Relaxed structures: R-3m CdCN2(01-12) on Pca21 ZrO2(110)

2 cells of CdCN2(01-12) on 1 of ZrO2(110), with [01-1-1] along [001]; the film is strained by +3.5% and −3.5% in the plane and +0.6% along its normal. The learned potential PET-MAD placed the film on the substrate, for up to three pairs of terminations. DFT then relaxed up to 6 Å on each side of the interface, with the rest of the substrate held and the rest of the film rigid, and the same atoms of each slab alone.

The interface (14 C, 14 Cd, 28 N, 40 O and 20 Zr atoms), relaxed in r2SCAN+rVV10:
116
Lattice="5.0854 0 0 0 7.3101 0 0 0 50.4" pbc="T T F"
O 3.441 0.464 7.026
O 1.215 3.359 6.993
O 3.852 3.262 7.2
Zr 0.037 4.946 7.442
Zr 5.019 1.582 7.474
O 0.856 6.869 7.535
O 3.312 5.369 8.355
Zr 2.553 3.383 8.778
Zr 2.57 7.21 8.791
O 1.28 1.692 9.103
O 3.845 1.618 9.223
O 0.772 4.556 9.215
O 3.262 3.972 10.645
O 1.264 6.861 10.596
O 3.811 6.755 10.759
Zr 0.03 1.262 10.91
Zr 5.068 5.088 11.054
O 0.712 3.098 11.51
O 3.252 1.59 11.961
Zr 2.551 6.93 12.474
Zr 2.551 3.395 12.599
O 1.272 5.247 12.725
O 0.709 0.697 12.82
O 3.814 5.114 12.853
O 3.252 0.184 14.303
O 1.272 3.077 14.27
O 3.814 2.944 14.398
Zr 0.008 4.796 14.524
Zr 0.008 1.261 14.649
O 0.709 6.601 15.161
O 3.252 5.098 15.614
Zr 2.551 3.129 16.126
Zr 2.551 6.904 16.251
O 1.272 1.446 16.377
O 3.814 1.312 16.505
O 0.709 4.205 16.472
O 1.272 6.585 17.922
O 3.252 3.693 17.955
O 3.814 6.452 18.05
Zr 0.008 0.994 18.176
Zr 0.008 4.769 18.301
O 0.709 2.799 18.814
O 3.262 1.297 19.26
Zr 2.536 6.626 19.742
Zr 2.555 3.111 19.885
O 1.267 4.956 20.016
O 0.745 0.43 20.128
O 3.808 4.817 20.173
O 1.264 2.819 21.574
O 3.342 7.139 21.558
O 3.794 2.667 21.677
Zr 5.084 4.497 21.911
Zr 0.015 1.013 21.984
O 0.756 6.316 22.443
O 3.347 4.8 23.108
Zr 2.485 2.834 23.373
Zr 2.552 6.713 23.373
O 1.329 1.13 23.583
O 3.837 1.029 23.75
O 0.759 3.933 23.819
N 2.999 2.915 25.575
N 3.001 6.33 25.556
Cd 4.613 4.534 25.734
Cd 4.482 0.965 25.916
C 1.882 6.348 26.062
C 1.921 2.802 26.155
N 0.734 6.382 26.484
N 0.81 2.672 26.637
N 3.932 0.904 28.218
N 3.97 4.567 28.246
C 2.837 0.893 28.778
C 2.874 4.577 28.799
Cd 0.272 6.381 28.817
Cd 0.274 2.756 28.858
N 1.743 0.887 29.339
N 1.767 4.585 29.342
N 4.966 2.682 31.107
N 4.966 6.337 31.107
Cd 1.331 0.937 31.649
C 3.869 2.762 31.649
Cd 1.331 4.592 31.649
C 3.869 6.417 31.649
N 2.773 2.838 32.191
N 2.773 6.493 32.191
N 1.022 0.855 33.945
N 1.022 4.51 33.945
C 5.011 0.935 34.487
Cd 2.472 2.765 34.487
C 5.011 4.59 34.487
Cd 2.472 6.42 34.487
N 3.914 1.01 35.029
N 3.914 4.665 35.029
N 2.163 2.682 36.783
N 2.163 6.337 36.783
Cd 3.614 0.937 37.325
C 1.067 2.762 37.325
Cd 3.614 4.592 37.325
C 1.067 6.417 37.325
N 5.056 2.838 37.867
N 5.056 6.493 37.867
N 3.217 0.963 39.631
N 3.217 4.618 39.631
C 2.09 0.966 40.114
C 2.09 4.621 40.114
Cd 4.627 2.792 40.186
Cd 4.627 6.447 40.186
N 0.968 0.968 40.602
N 0.968 4.623 40.602
N 4.345 2.796 42.579
N 4.345 6.451 42.579
Cd 0.726 0.968 42.918
Cd 0.726 4.623 42.918
C 3.178 2.795 42.999
C 3.178 6.45 42.999
N 2.032 2.792 43.406
N 2.032 6.447 43.406

The strained slab of R-3m CdCN2(01-12) alone (14 C, 14 Cd and 28 N atoms), relaxed in r2SCAN+rVV10:
56
Lattice="5.0854 0 0 0 7.3101 0 0 0 32" pbc="T T F"
N 2.949 2.727 7.057
N 2.949 6.382 7.057
C 1.809 2.728 7.49
C 1.809 6.383 7.489
Cd 4.259 0.901 7.565
Cd 4.259 4.556 7.565
N 0.646 2.73 7.926
N 0.646 6.385 7.926
N 3.998 0.899 9.86
N 3.998 4.554 9.86
Cd 0.34 2.731 10.307
Cd 0.34 6.386 10.307
C 2.879 0.902 10.361
C 2.879 4.557 10.361
N 1.756 0.905 10.855
N 1.756 4.56 10.855
N 4.996 2.682 12.62
N 4.996 6.337 12.62
Cd 1.361 0.937 13.162
C 3.899 2.762 13.162
Cd 1.361 4.592 13.162
C 3.899 6.417 13.162
N 2.803 2.837 13.704
N 2.803 6.492 13.704
N 1.052 0.854 15.458
N 1.052 4.509 15.458
C 5.041 0.934 16
Cd 2.502 2.764 16.001
C 5.041 4.589 16
Cd 2.502 6.419 16.001
N 3.944 1.01 16.542
N 3.944 4.665 16.542
N 2.193 2.682 18.296
N 2.193 6.337 18.296
Cd 3.644 0.937 18.839
C 1.097 2.762 18.838
Cd 3.644 4.592 18.839
C 1.097 6.417 18.838
N 0.001 2.837 19.38
N 0.001 6.492 19.38
N 3.247 0.963 21.145
N 3.247 4.618 21.145
C 2.12 0.965 21.627
C 2.12 4.621 21.627
Cd 4.657 2.792 21.7
Cd 4.657 6.447 21.7
N 0.998 0.967 22.115
N 0.998 4.622 22.115
N 4.375 2.796 24.092
N 4.375 6.451 24.092
Cd 0.755 0.968 24.431
Cd 0.755 4.623 24.431
C 3.208 2.794 24.512
C 3.208 6.449 24.512
N 2.062 2.792 24.92
N 2.062 6.447 24.92

The interface (14 C, 14 Cd, 28 N, 40 O and 20 Zr atoms), relaxed in r2SCAN+rVV10:
116
Lattice="5.0854 0 0 0 7.3101 0 0 0 50.4" pbc="T T F"
O 2.822 5.507 6.525
Zr 2.353 3.627 7.292
O 3.853 1.583 7.395
O 1.371 1.667 7.413
Zr 2.623 7.285 7.457
O 0.573 4.38 7.556
O 1.244 6.842 8.913
Zr 0.017 1.344 9.03
O 3.165 4.057 8.996
O 3.82 6.774 9.088
Zr 0.008 5.056 9.351
O 0.665 3.089 9.874
O 3.212 1.618 10.24
Zr 2.52 6.98 10.828
Zr 2.534 3.383 10.957
O 0.701 0.701 11.134
O 1.275 5.254 11.065
O 3.812 5.104 11.18
O 3.252 0.184 12.629
O 1.272 3.077 12.596
O 3.814 2.944 12.724
Zr 0.008 4.796 12.851
Zr 0.008 1.261 12.976
O 0.709 6.601 13.488
O 3.252 5.098 13.94
Zr 2.551 3.129 14.452
Zr 2.551 6.904 14.577
O 1.272 1.446 14.703
O 3.814 1.312 14.831
O 0.709 4.205 14.798
O 1.272 6.585 16.248
O 3.252 3.693 16.281
O 3.814 6.452 16.376
Zr 0.008 0.994 16.503
Zr 0.008 4.769 16.628
O 0.709 2.799 17.14
O 3.252 1.297 17.592
Zr 2.551 6.637 18.104
Zr 2.551 3.102 18.229
O 1.272 4.954 18.355
O 0.709 0.403 18.45
O 3.814 4.821 18.483
O 1.268 2.784 19.884
O 3.814 2.655 20.031
O 3.244 7.178 19.95
Zr 0.009 4.507 20.129
Zr 5.072 0.944 20.256
O 0.69 6.296 20.829
O 3.306 4.809 21.292
Zr 2.543 2.845 21.77
O 1.272 1.13 21.97
Zr 2.54 6.589 21.988
O 3.791 1.051 22.146
O 0.77 3.954 22.054
O 3.232 3.391 23.572
O 3.843 6.259 23.593
Zr 0.036 0.674 23.67
Zr 4.869 4.437 23.717
O 1.282 6.389 23.782
O 0.639 2.512 24.329
N 4.792 0.55 25.942
N 4.897 4.597 25.994
Cd 1.256 2.624 26.382
Cd 1.306 6.268 26.384
C 3.697 0.664 26.451
C 3.78 4.536 26.487
N 2.575 0.789 26.945
N 2.653 4.457 26.961
N 0.749 2.618 28.668
N 0.789 6.263 28.758
C 4.736 2.616 29.217
Cd 2.191 0.788 29.261
Cd 2.195 4.444 29.266
C 4.764 6.268 29.276
N 3.639 2.613 29.773
N 3.647 6.274 29.791
N 1.779 0.734 31.548
N 1.779 4.389 31.548
C 0.682 0.814 32.09
Cd 3.229 2.644 32.091
C 0.682 4.469 32.09
Cd 3.229 6.299 32.091
N 4.671 0.889 32.633
N 4.671 4.544 32.633
N 2.92 2.562 34.386
N 2.92 6.216 34.386
Cd 4.371 0.817 34.929
C 1.824 2.641 34.928
Cd 4.371 4.472 34.929
C 1.824 6.296 34.928
N 0.728 2.717 35.471
N 0.728 6.372 35.471
N 4.062 0.734 37.224
N 4.062 4.389 37.224
C 2.966 0.814 37.766
Cd 0.427 2.644 37.767
C 2.966 4.469 37.766
Cd 0.427 6.299 37.767
N 1.869 0.889 38.308
N 1.869 4.544 38.308
N 0.03 2.67 40.073
N 0.03 6.325 40.073
Cd 1.44 0.844 40.628
C 3.988 2.673 40.555
Cd 1.44 4.499 40.628
C 3.988 6.328 40.555
N 2.866 2.675 41.044
N 2.866 6.33 41.044
N 1.158 0.848 43.02
N 1.158 4.503 43.02
C 5.076 0.846 43.441
Cd 2.624 2.675 43.359
C 5.076 4.501 43.441
Cd 2.624 6.33 43.359
N 3.93 0.844 43.848
N 3.93 4.499 43.848
